Crystal record: Ca3Ag2Sn2Sb4 (P-3m1)

Ca3Ag2Sn2Sb4 was built from Ca3Ag2Sn2P4 (P-3m1; itself a constructed crystal) by replacing P by Sb.

The geometry is from r2SCAN+rVV10 (VASP, 450 eV cutoff) under symmetry constraints. Values from rev-vdW-DF2 (VASP) follow a separate relaxation.

Computing times, on virtual CPUs of a shared Intel Xeon server
Method | k-points | One run
r2SCAN+rVV10 (VASP) | 9×9×2 | 3.9 min on 6 CPUs
rev-vdW-DF2 (VASP) | 9×9×2 | 2.3 min on 4 CPUs
TM (VASP) | 9×9×2 | 49 min on 2 CPUs
HSE06 (VASP) | 8×8×2 | 22 min on 16 CPUs
One run is the wall time to compute the 11-atom cell from scratch, at fixed geometry with those k-points, plus any analysis of its bands, orbitals and charges, which differs between methods. HSE06 (VASP) takes its exact exchange from every second k-point along each axis.

A machine-learned potential finds that this structure, once disturbed, distorts and gains at least 42 meV per atom. The density of states is a broadened average over interpolated bands, and can be 20% or more from the value at the Fermi level itself.

data_Ca3Ag2Sn2Sb4
_symmetry_space_group_name_H-M 'P-3m1'
_symmetry_Int_Tables_number 164
_cell_length_a 4.59
_cell_length_b 4.59
_cell_length_c 17.672
_cell_angle_alpha 90
_cell_angle_beta 90
_cell_angle_gamma 120
loop_
_atom_site_label
_atom_site_fract_x
_atom_site_fract_y
_atom_site_fract_z
Sb1 0.3333 0.6667 0.336
Sb2 0.6667 0.3333 0.1111
Ca1 0 0 0
Ca2 0 0 0.2301
Ag1 0.3333 0.6667 0.128
Sn1 0.6667 0.3333 0.4193

Formation energy (eV/atom): r2SCAN+rVV10 gives −0.582, rev-vdW-DF2 gives −0.528
Volume per atom (Å³): r2SCAN+rVV10 gives 29.31, rev-vdW-DF2 gives 29.14
Density of states within 0.4 eV of E_F (states/eV per atom): r2SCAN+rVV10 gives 0.15, rev-vdW-DF2 gives 0.21

It has no band gap in r2SCAN+rVV10. It has none in HSE06 either.